Relaxed structures from a DFT study of these cases:
- an O vacancy with added NH near the interface of amorphous HfO2 on amorphous In3GaZn2O8
- an O vacancy near the interface of amorphous HfO2 on amorphous In3GaZn2O8

They can include metastable forms and reference structures, such as a clean host or a free molecule. Learned potentials proposed many of the starting structures, and made any amorphous part.

A periodic cell (Ga10HHf40In30NO159Zn20, charge +2), relaxed in r2SCAN:
261
Lattice="11 0 0 0 11 0 0 0 26.6804" pbc="T T T"
O 7.902 0.944 0.012
O 4.344 5.737 0.335
In 1.712 9.25 0.265
O 5.052 0.023 0.53
Ga 0.837 4.089 0.745
O 3.462 8.26 0.729
O 10.499 5.397 0.918
In 9.63 1.838 0.958
Zn 5.022 1.896 1.075
O 0.379 7.797 1.142
O 6.997 5.322 1.432
Zn 6.904 7.41 1.44
O 7.41 9.627 1.48
O 8.841 7.344 1.608
In 9.624 9.389 1.79
O 0.57 2.621 1.921
O 0.696 10.223 1.91
In 1.871 0.963 1.987
O 1.931 5.059 1.989
In 4.832 9.51 1.958
Zn 7.188 0.445 2.148
In 3.647 6.51 2.111
In 8.873 5.258 2.349
O 3.554 2.173 2.419
Zn 5.905 4.133 2.434
Ga 0.72 6.46 2.414
O 9.196 0.401 2.472
O 6.405 2.285 2.505
O 9.124 3.196 2.785
O 5.378 7.618 2.762
O 3.122 10.423 2.948
Zn 3.014 3.809 3.299
O 2.104 7.343 3.305
O 4.594 5.025 3.477
O 5.799 10.734 3.498
O 10.492 5.919 3.673
In 1.527 9.256 3.707
Zn 4.251 0.873 3.818
O 10.252 9.099 3.892
Zn 7.709 2.415 3.966
In 10.986 3.394 3.982
O 0.673 1.285 4.253
O 7.874 5.629 4.256
In 9.928 0.136 4.509
In 5.763 6.585 4.658
In 9.227 7.39 4.667
O 1.847 3.953 4.801
O 7.266 8.096 4.912
O 7.996 0.709 4.966
In 6.631 9.965 5.295
O 3.498 1.383 5.468
O 7.062 3.108 5.706
O 9.801 3.673 5.658
O 3.844 6.937 5.674
O 1.845 9.336 5.761
Ga 8.111 4.656 5.856
In 1.534 1.173 6.206
In 2.621 5.289 6.194
O 4.734 9.751 6.303
O 6.285 5.494 6.381
O 10.647 0.065 6.519
O 9.904 7.946 6.547
Ga 3.354 8.5 6.512
Ga 4.258 0.453 6.877
Zn 5.513 3.618 6.862
In 7.643 1.431 6.987
Zn 0.308 9.197 6.969
O 7.419 10.37 7.206
O 5.56 1.624 7.41
O 3.841 4.255 7.491
O 8.807 5.335 7.455
O 1.044 5.547 7.481
In 10.59 4.001 7.67
O 2.74 0.338 7.89
O 0.859 2.278 7.908
Ga 9.143 7.078 7.935
O 9.092 2.345 8.104
Zn 6.368 6.09 8.185
O 2.851 8.113 8.253
In 10.347 0.607 8.57
O 6.328 4.106 8.805
O 7.538 7.579 8.755
O 0.51 9.783 8.855
Zn 1.475 6.755 8.972
In 7.03 9.702 9.104
Zn 2.153 1.944 9.315
O 10.426 7.05 9.27
Zn 5.417 1.336 9.419
In 2.656 9.813 9.5
In 4.311 4.488 9.565
O 4.971 10.407 9.606
O 7.283 1.219 9.696
In 8.024 3.403 9.738
O 9.063 10.067 9.729
O 10.067 4.273 9.788
O 5.281 6.452 9.835
O 3.984 2.464 9.878
O 2.643 5.672 10.23
Ga 10.522 8.835 10.249
O 10.466 1.213 10.546
O 2.304 0.473 10.708
O 1.336 8.025 10.698
Ga 9.827 5.947 10.769
In 7.02 7.098 11.013
In 3.765 7.212 11.116
In 8.535 0.592 11.249
O 1.652 2.966 11.19
O 8.04 5.303 11.154
O 6.663 9.136 11.185
O 9.191 7.706 11.322
In 10.607 3.072 11.58
O 3.541 9.179 11.591
Ga 5.149 10.156 11.579
O 8.505 2.727 11.735
Zn 0.805 0.434 11.888
In 3.542 1.94 11.916
O 4.033 4.101 12.076
In 2.026 4.807 12.111
O 10.847 9.726 12.083
O 10.879 5.265 12.174
O 5.423 0.933 12.255
O 5.401 6.783 12.543
In 1.348 8.35 12.787
Zn 8.075 4.269 12.896
H 6.072 3.066 13.106
In 9.154 8.82 13.102
O 8.121 10.749 13.072
O 10.765 1.523 13.156
Ga 5.021 5.106 13.247
O 2.585 6.6 13.195
O 2.52 0.955 13.499
N 6.371 3.865 13.663
O 5.203 9.869 13.668
O 10.711 7.514 13.879
O 1.207 3.907 13.953
O 7.73 7.713 14.045
Zn 5.873 8.06 13.992
Hf 6.35 0.419 14.264
Zn 3.364 10.368 14.327
O 9.223 4.592 14.402
Hf 10.991 5.598 14.391
Zn 9.716 0.695 14.632
Hf 1.161 2.009 14.704
O 2.232 8.774 14.678
O 4.364 5.323 14.995
O 5.15 1.901 15.105
Hf 3.141 7 15.349
O 8.059 0.389 15.443
O 0.446 10.957 15.375
O 10.357 2.412 15.622
Zn 8.314 6.755 15.555
O 4.896 7.99 15.668
Hf 5.793 3.876 15.779
O 1.498 5.907 15.838
O 2.421 2.366 16.225
O 5.827 10.753 16.19
O 7.011 5.403 16.32
O 9.997 5.964 16.26
O 3.082 10.728 16.269
O 7.455 2.78 16.399
Hf 9.203 3.886 16.433
Hf 1.337 9.739 16.673
Hf 4.322 1.18 16.874
O 7.632 7.929 17.045
Hf 5.803 8.934 17.213
O 4.628 3.378 17.332
O 2.493 7.838 17.281
Hf 7.784 0.915 17.356
O 10.792 8.297 17.373
O 0.122 4.085 17.56
Hf 0.653 6.432 17.663
O 9.477 10.685 17.685
Hf 2.009 3.314 17.916
O 9.244 2.086 18.245
O 8.621 4.655 18.225
O 5.933 1.261 18.336
Hf 7.069 6.034 18.312
Hf 9.035 8.806 18.346
O 5.295 7.376 18.419
O 4.476 9.904 18.519
O 7.217 10.014 18.527
O 1.284 10.672 18.472
O 3.347 1.872 18.683
O 2.171 5.18 18.712
O 0.883 2.138 19.13
Hf 10.483 0.56 19.247
O 5.979 4.8 19.284
Hf 5.227 2.989 19.448
Hf 10.061 3.674 19.438
Hf 3.586 8.145 19.368
O 10.672 5.864 19.489
O 8.326 7.176 19.484
O 1.475 7.712 19.73
O 10.004 9.47 20.008
Hf 5.894 10.69 20.05
Hf 2.498 0.663 20.102
O 6.822 2.452 20.509
Hf 1.521 5.775 20.645
O 3.613 6.571 20.65
O 4.516 1.035 20.734
O 9.82 1.942 20.714
O 8.719 4.492 20.735
O 2.712 9.694 20.734
O 5.078 9.031 20.911
O 0.632 0.175 21.014
O 0.488 3.989 21.038
O 4.28 3.692 21.133
Hf 9.283 6.344 21.137
Hf 0.696 9.064 21.201
O 7.336 10.666 21.387
O 2.295 1.92 21.721
O 0.092 6.975 21.876
Hf 7.493 3.484 22.007
Hf 0.315 2.139 22.092
O 8.03 7.615 22.094
Hf 4.389 5.492 22.217
O 6.405 5.202 22.373
O 2.253 5.633 22.54
Hf 3.9 9.129 22.596
Hf 4.146 2.147 22.655
Hf 8.205 9.529 22.668
O 1.956 8.555 22.827
O 10.217 9.403 22.806
O 4.189 0.028 23.119
O 8.844 5.355 23.087
O 6.189 2.357 23.265
O 8.889 2.603 23.298
O 4.796 7.362 23.277
O 4.031 4.05 23.622
O 0.601 0.67 23.734
O 0.434 3.248 23.818
Hf 7.251 6.583 23.797
Hf 1.347 6.859 23.832
O 7.261 8.644 24.263
O 8.601 10.914 24.279
Hf 9.723 4.195 24.548
O 3.213 1.836 24.564
Hf 7.508 1.708 24.697
Hf 10.505 10.247 24.698
O 6.126 0.183 24.934
O 10.924 5.902 24.909
O 3.739 9.193 24.863
O 5.752 5.786 24.998
O 2.8 6.296 25.059
O 0.577 8.495 25.248
Hf 4.118 0.115 25.265
Hf 1.174 1.893 25.276
O 8.056 3.495 25.528
O 8.392 6.268 25.5
Hf 3.864 4.308 25.595
Hf 4.48 7.374 25.592
Hf 7.281 9.87 26.054
O 10.832 0.57 26.211
O 10.607 3.127 26.206
O 9.284 9.142 26.226
O 5.309 3.147 26.345
O 2.176 3.503 26.295
Zn 6.773 4.702 26.304
Hf 10.026 7.104 26.352
O 2.376 0.308 26.513
O 6.038 8.289 26.564

A periodic cell (Ga10HHf40In30NO159Zn20, charge +3, net moment 1 μB), relaxed in r2SCAN:
261
Lattice="11 0 0 0 11 0 0 0 26.6804" pbc="T T T"
O 7.892 0.921 0.021
O 4.352 5.726 0.331
In 1.714 9.245 0.275
O 5.064 0.009 0.529
O 3.463 8.248 0.723
Ga 0.834 4.083 0.753
O 10.494 5.391 0.915
In 9.624 1.833 0.954
Zn 5 1.889 1.061
O 0.371 7.788 1.146
O 6.992 5.315 1.427
Zn 6.898 7.394 1.451
O 7.412 9.606 1.486
O 8.833 7.333 1.605
In 9.635 9.37 1.784
O 0.561 2.619 1.928
O 0.694 10.213 1.916
In 1.854 0.959 2.013
O 1.929 5.055 1.989
In 4.817 9.497 1.959
Zn 7.171 0.434 2.117
In 3.642 6.496 2.105
In 8.87 5.245 2.341
O 3.546 2.168 2.413
Zn 5.893 4.122 2.423
Ga 0.716 6.45 2.423
O 9.183 0.38 2.453
O 6.393 2.269 2.478
O 9.117 3.183 2.772
O 5.372 7.608 2.764
O 3.119 10.414 2.947
Zn 3.002 3.801 3.301
O 2.103 7.335 3.303
O 4.587 5.012 3.471
O 5.801 10.72 3.487
O 10.488 5.89 3.677
In 1.529 9.244 3.714
Zn 4.258 0.87 3.798
Zn 7.7 2.402 3.926
O 10.247 9.073 3.885
In 10.965 3.382 3.994
O 0.668 1.262 4.237
O 7.872 5.619 4.247
In 9.925 0.113 4.482
In 5.741 6.571 4.661
In 9.216 7.371 4.666
O 1.829 3.929 4.799
O 7.985 0.679 4.923
O 7.253 8.076 4.927
In 6.626 9.945 5.3
O 3.469 1.363 5.441
O 7.018 3.105 5.644
O 9.756 3.577 5.676
O 3.82 6.909 5.681
Ga 8.095 4.633 5.836
O 1.839 9.329 5.768
In 1.512 1.156 6.199
In 2.587 5.264 6.201
O 4.724 9.721 6.291
O 6.277 5.48 6.375
O 10.622 0.046 6.498
O 9.896 7.927 6.543
Ga 3.341 8.474 6.518
Ga 4.232 0.425 6.829
Zn 5.497 3.617 6.847
In 7.646 1.449 6.881
Zn 0.294 9.18 6.959
O 7.387 10.399 7.233
O 5.559 1.598 7.346
O 8.805 5.309 7.426
O 3.822 4.23 7.487
O 1.009 5.5 7.486
In 10.54 3.961 7.696
O 2.741 0.327 7.888
O 0.809 2.242 7.899
Ga 9.157 7.039 7.929
O 8.961 2.265 8.195
Zn 6.377 6.053 8.19
O 2.836 8.103 8.26
In 10.302 0.58 8.544
O 7.548 7.534 8.746
O 6.32 4.091 8.797
O 0.461 9.76 8.851
Zn 1.467 6.724 8.962
In 7.015 9.598 9.094
Zn 5.361 1.276 9.266
Zn 2.138 1.942 9.296
O 10.421 7.024 9.28
In 2.608 9.797 9.508
In 4.311 4.474 9.559
O 5.011 10.371 9.623
O 9.001 10.087 9.726
In 7.968 3.377 9.846
O 10.025 4.242 9.798
O 5.276 6.445 9.839
O 3.988 2.446 9.867
O 7.046 1.398 10.184
O 2.648 5.66 10.225
Ga 10.492 8.796 10.244
O 10.477 1.217 10.493
O 2.32 0.468 10.716
O 1.346 8.046 10.705
Ga 9.8 5.907 10.778
O 1.673 3.011 11.146
In 6.987 7.031 11.056
In 3.737 7.216 11.095
O 8.01 5.243 11.191
O 6.689 9.083 11.209
In 8.64 0.557 11.299
O 9.152 7.66 11.313
H 6.138 1.346 11.457
In 10.653 3.049 11.589
O 3.542 9.178 11.596
Ga 5.17 10.077 11.576
Zn 0.771 0.358 11.808
O 8.606 2.694 11.85
In 3.482 1.976 11.888
O 10.759 9.698 12.04
O 4.062 4.094 12.111
In 2.038 4.826 12.115
O 5.504 0.988 12.184
O 10.886 5.273 12.177
O 5.341 6.808 12.564
In 1.315 8.364 12.789
Zn 8.064 4.163 12.946
O 10.874 1.475 13.132
In 9.1 8.78 13.094
O 8.134 10.747 13.131
O 2.536 6.608 13.215
Ga 4.986 5.129 13.302
O 2.696 1.032 13.571
O 5.241 9.959 13.612
N 6.447 4.124 13.875
O 10.681 7.532 13.891
O 1.226 3.929 13.956
Zn 5.851 8.108 13.989
O 7.694 7.692 14.073
Hf 6.414 0.496 14.314
Zn 3.395 10.366 14.328
O 9.262 4.577 14.428
Hf 10.995 5.619 14.373
Zn 9.783 0.676 14.639
Hf 1.202 2.02 14.667
O 2.231 8.802 14.66
O 4.287 5.348 15.043
O 5.254 2.007 15.15
Hf 3.123 7.03 15.355
O 0.481 10.933 15.36
O 8.082 0.615 15.467
Zn 8.285 6.765 15.606
O 10.449 2.384 15.651
O 4.872 8.06 15.667
O 1.462 5.959 15.842
Hf 5.771 3.986 15.912
O 5.84 10.781 16.146
O 2.455 2.347 16.23
O 9.965 5.96 16.313
O 3.125 10.714 16.281
Hf 9.342 3.831 16.391
O 6.869 5.583 16.417
O 7.483 2.954 16.546
Hf 1.356 9.758 16.674
Hf 4.295 1.224 16.851
O 7.619 8.041 17.049
Hf 5.78 9.017 17.202
O 2.498 7.859 17.298
Hf 7.801 1.015 17.406
O 4.494 3.484 17.4
O 10.793 8.329 17.38
O 0.171 4.122 17.58
Hf 0.663 6.459 17.679
O 9.481 10.758 17.694
Hf 2.09 3.346 17.907
O 8.685 4.757 18.2
O 5.913 1.32 18.288
O 9.263 2.17 18.284
Hf 9.044 8.87 18.34
Hf 6.963 6.198 18.356
O 5.294 7.43 18.441
O 4.478 9.94 18.539
O 7.216 10.1 18.536
O 1.297 10.701 18.478
O 3.36 1.854 18.68
O 2.184 5.221 18.729
O 0.921 2.183 19.14
Hf 10.517 0.592 19.257
O 6.096 4.759 19.253
Hf 3.56 8.189 19.386
Hf 5.227 2.988 19.464
Hf 10.176 3.687 19.479
O 10.67 5.866 19.497
O 8.353 7.218 19.474
O 1.465 7.733 19.737
O 10.012 9.521 20.007
Hf 2.514 0.675 20.112
Hf 5.911 10.721 20.076
O 6.828 2.409 20.505
O 4.523 1.062 20.741
O 9.864 1.961 20.736
O 8.729 4.475 20.69
Hf 1.542 5.803 20.659
O 3.629 6.61 20.658
O 2.717 9.702 20.741
O 5.092 9.064 20.924
O 0.654 0.189 21.026
O 4.291 3.72 21.124
O 0.523 4.011 21.071
Hf 9.287 6.333 21.138
Hf 0.69 9.083 21.215
O 7.346 10.676 21.415
O 2.312 1.937 21.731
O 0.091 6.98 21.877
Hf 7.518 3.467 21.985
Hf 0.342 2.134 22.127
O 8.037 7.608 22.088
Hf 4.402 5.509 22.23
O 6.42 5.192 22.355
O 2.271 5.653 22.544
Hf 3.908 9.135 22.607
Hf 4.155 2.16 22.667
Hf 8.21 9.521 22.677
O 1.961 8.563 22.829
O 10.224 9.406 22.811
O 4.18 0.039 23.122
O 8.856 5.334 23.062
O 6.199 2.364 23.26
O 8.892 2.599 23.304
O 4.816 7.365 23.277
O 4.038 4.058 23.621
O 0.612 0.668 23.747
O 0.444 3.25 23.839
Hf 7.261 6.566 23.789
Hf 1.353 6.868 23.841
O 7.27 8.627 24.268
O 8.603 10.905 24.29
O 3.224 1.849 24.577
Hf 9.722 4.193 24.558
Hf 7.505 1.705 24.694
Hf 10.508 10.244 24.71
O 6.127 0.174 24.924
O 10.932 5.899 24.906
O 3.757 9.189 24.86
O 5.761 5.78 24.99
O 2.808 6.298 25.061
Hf 4.12 0.115 25.267
Hf 1.181 1.889 25.297
O 0.582 8.492 25.254
O 8.063 3.475 25.544
O 8.41 6.231 25.481
Hf 3.861 4.298 25.596
Hf 4.49 7.367 25.591
Hf 7.281 9.861 26.044
O 10.832 0.562 26.222
O 10.608 3.119 26.211
O 9.284 9.128 26.225
O 5.311 3.136 26.334
O 2.177 3.5 26.308
Zn 6.771 4.689 26.3
Hf 10.03 7.092 26.349
O 2.379 0.302 26.516
O 6.047 8.28 26.574

A periodic cell (Ga10HHf40In30NO159Zn20, charge +3, net moment 1 μB), relaxed in r2SCAN:
261
Lattice="11 0 0 0 11 0 0 0 26.6804" pbc="T T T"
O 7.872 0.921 0.06
O 4.351 5.741 0.34
In 1.702 9.254 0.255
O 5.062 0.03 0.537
Ga 0.83 4.101 0.742
O 3.445 8.258 0.726
O 10.483 5.411 0.924
In 9.63 1.842 0.958
Zn 4.998 1.911 1.06
O 0.346 7.815 1.154
O 7 5.339 1.436
Zn 6.896 7.402 1.455
O 7.418 9.611 1.497
O 8.817 7.362 1.642
In 9.664 9.384 1.786
O 0.569 2.629 1.924
In 4.793 9.508 1.948
O 0.704 10.232 1.912
In 1.872 0.969 1.988
O 1.919 5.074 1.983
Zn 7.159 0.468 2.079
In 3.636 6.513 2.107
O 3.554 2.18 2.411
Zn 5.899 4.137 2.418
In 8.872 5.249 2.363
Ga 0.708 6.471 2.421
O 9.162 0.381 2.461
O 6.396 2.289 2.503
O 9.116 3.184 2.785
O 5.37 7.628 2.758
O 3.124 10.434 2.958
Zn 3.013 3.815 3.283
O 2.096 7.354 3.301
O 5.819 10.742 3.447
O 4.595 5.03 3.471
O 10.475 5.931 3.675
In 1.527 9.267 3.716
Zn 4.264 0.882 3.811
O 10.251 9.102 3.892
Zn 7.7 2.398 3.966
In 0.003 3.367 3.976
O 0.674 1.26 4.246
O 7.857 5.615 4.273
In 9.915 0.131 4.512
In 5.755 6.58 4.651
In 9.221 7.396 4.67
O 1.853 3.969 4.781
O 7.255 8.083 4.917
O 7.987 0.712 4.974
In 6.632 9.966 5.27
O 3.502 1.39 5.457
O 9.823 3.649 5.646
O 7.071 3.105 5.723
O 3.846 6.949 5.656
Ga 8.163 4.622 5.84
O 1.849 9.354 5.764
In 1.542 1.114 6.207
In 2.633 5.299 6.168
O 4.734 9.765 6.255
O 6.245 5.465 6.396
O 10.637 0.04 6.512
O 9.92 7.928 6.545
Ga 3.363 8.513 6.509
Ga 4.266 0.459 6.866
Zn 5.544 3.62 6.863
In 7.645 1.41 7.018
Zn 0.318 9.178 6.98
O 7.391 10.355 7.193
O 5.556 1.653 7.395
O 8.815 5.324 7.431
O 3.887 4.28 7.479
O 1.082 5.504 7.486
In 10.609 3.972 7.676
O 2.759 0.31 7.881
O 0.875 2.249 7.893
Ga 9.163 7.059 7.937
O 9.105 2.348 8.086
Zn 6.384 6.073 8.206
O 2.866 8.107 8.242
In 10.347 0.59 8.558
O 7.551 7.553 8.74
O 6.343 4.098 8.804
O 0.525 9.771 8.855
Zn 1.504 6.74 8.971
In 7.038 9.66 9.093
Zn 2.149 1.937 9.325
O 10.45 7.024 9.263
Zn 5.426 1.313 9.42
In 2.674 9.802 9.51
In 4.34 4.477 9.608
O 4.999 10.387 9.595
O 7.299 1.21 9.652
In 8.04 3.384 9.747
O 9.068 10.036 9.703
O 10.078 4.258 9.781
O 5.293 6.444 9.845
O 3.996 2.454 9.853
O 2.661 5.659 10.231
Ga 10.533 8.807 10.238
O 10.447 1.196 10.515
O 2.328 0.463 10.718
O 1.364 8.023 10.702
Ga 9.837 5.917 10.773
In 7.025 7.068 11.036
In 3.761 7.21 11.122
In 8.525 0.564 11.224
O 1.669 2.959 11.178
O 8.048 5.272 11.166
O 6.696 9.119 11.188
O 9.195 7.671 11.302
In 10.622 3.036 11.572
O 3.575 9.177 11.592
Ga 5.182 10.142 11.577
O 8.517 2.69 11.733
Zn 0.768 0.373 11.809
In 3.56 1.921 11.894
O 4.057 4.097 12.059
In 2.037 4.788 12.112
O 10.823 9.689 12.076
O 5.463 0.927 12.234
O 10.885 5.228 12.184
O 5.396 6.781 12.547
In 1.323 8.318 12.791
Zn 8.092 4.218 12.912
O 10.831 1.515 13.144
H 6.071 3.074 13.128
In 9.137 8.781 13.078
O 8.164 10.742 13.076
O 2.58 6.588 13.207
Ga 5.029 5.102 13.251
O 2.648 0.972 13.55
N 6.378 3.872 13.683
O 5.243 9.87 13.67
O 10.692 7.463 13.874
O 1.248 3.883 13.967
O 7.721 7.675 14.029
Zn 5.868 8.049 14.001
Hf 6.359 0.445 14.26
Zn 3.41 10.323 14.337
O 9.293 4.427 14.425
Hf 0 5.547 14.401
Zn 9.714 0.644 14.525
Hf 1.251 1.951 14.641
O 2.203 8.782 14.675
O 4.372 5.344 15.002
O 5.151 1.915 15.117
Hf 3.126 7.001 15.347
O 0.441 0.033 15.407
O 8.069 0.46 15.422
O 10.321 2.458 15.573
Zn 8.322 6.809 15.577
O 4.872 8.014 15.669
Hf 5.782 3.885 15.783
O 1.492 5.9 15.851
O 2.401 2.351 16.242
O 9.971 5.968 16.245
O 5.845 10.774 16.194
O 7.073 5.38 16.327
O 3.088 10.716 16.272
O 7.416 2.791 16.447
Hf 9.13 3.934 16.512
Hf 1.338 9.75 16.68
Hf 4.311 1.191 16.878
O 7.61 7.947 17.052
Hf 5.782 8.957 17.216
Hf 7.77 0.922 17.341
O 4.597 3.398 17.331
O 2.467 7.857 17.279
O 10.772 8.309 17.372
O 0.104 4.103 17.562
Hf 0.638 6.445 17.664
O 9.459 10.698 17.691
Hf 2.004 3.332 17.911
O 9.279 2.123 18.175
O 5.919 1.273 18.338
O 8.604 4.692 18.287
Hf 7.045 6.057 18.325
O 5.275 7.394 18.417
Hf 9.019 8.821 18.36
O 4.461 9.926 18.527
O 7.203 10.025 18.534
O 1.282 10.681 18.473
O 3.341 1.891 18.691
O 2.159 5.202 18.715
O 0.883 2.154 19.131
Hf 10.484 0.577 19.234
O 5.95 4.824 19.29
Hf 5.217 3.008 19.44
Hf 10.066 3.692 19.449
Hf 3.575 8.163 19.374
O 10.668 5.88 19.505
O 8.306 7.193 19.497
O 1.466 7.731 19.738
O 9.999 9.482 20.012
Hf 2.494 0.679 20.104
Hf 5.889 10.714 20.052
O 6.812 2.456 20.502
Hf 1.515 5.791 20.645
O 4.503 1.047 20.745
O 9.806 1.951 20.693
O 3.603 6.593 20.659
O 2.702 9.71 20.745
O 8.739 4.497 20.775
O 5.072 9.049 20.915
O 0.622 0.192 21.011
O 0.491 3.994 21.044
O 4.274 3.699 21.138
Hf 9.278 6.36 21.141
Hf 0.689 9.079 21.204
O 7.329 10.686 21.395
O 2.284 1.93 21.731
O 0.085 6.989 21.89
Hf 7.476 3.485 21.994
Hf 0.304 2.145 22.082
O 8.021 7.631 22.102
Hf 4.383 5.5 22.209
O 6.401 5.211 22.372
O 2.249 5.64 22.544
Hf 3.895 9.137 22.595
Hf 4.132 2.158 22.653
Hf 8.191 9.544 22.668
O 1.95 8.566 22.837
O 10.202 9.423 22.811
O 4.178 0.037 23.128
O 8.839 5.379 23.114
O 6.179 2.368 23.277
O 8.867 2.61 23.302
O 4.793 7.369 23.284
O 4.027 4.062 23.624
O 0.593 0.675 23.74
O 0.421 3.249 23.819
Hf 7.241 6.588 23.79
Hf 1.341 6.866 23.826
O 7.239 8.656 24.268
O 8.583 10.923 24.304
Hf 9.719 4.192 24.544
O 3.207 1.849 24.572
Hf 7.485 1.728 24.697
Hf 10.496 10.257 24.699
O 6.118 0.192 24.935
O 10.917 5.906 24.913
O 3.741 9.2 24.873
O 5.749 5.794 25.002
O 2.799 6.31 25.067
Hf 4.11 0.124 25.262
Hf 1.17 1.903 25.276
O 0.562 8.501 25.251
O 8.369 6.287 25.521
O 8.067 3.483 25.562
Hf 3.864 4.314 25.594
Hf 4.474 7.377 25.587
Hf 7.275 9.87 26.023
O 10.821 0.581 26.22
O 10.608 3.137 26.213
O 9.273 9.146 26.235
O 5.321 3.153 26.336
O 2.175 3.513 26.299
Zn 6.785 4.722 26.299
Hf 10.017 7.102 26.341
O 2.373 0.311 26.518
O 6.037 8.308 26.598
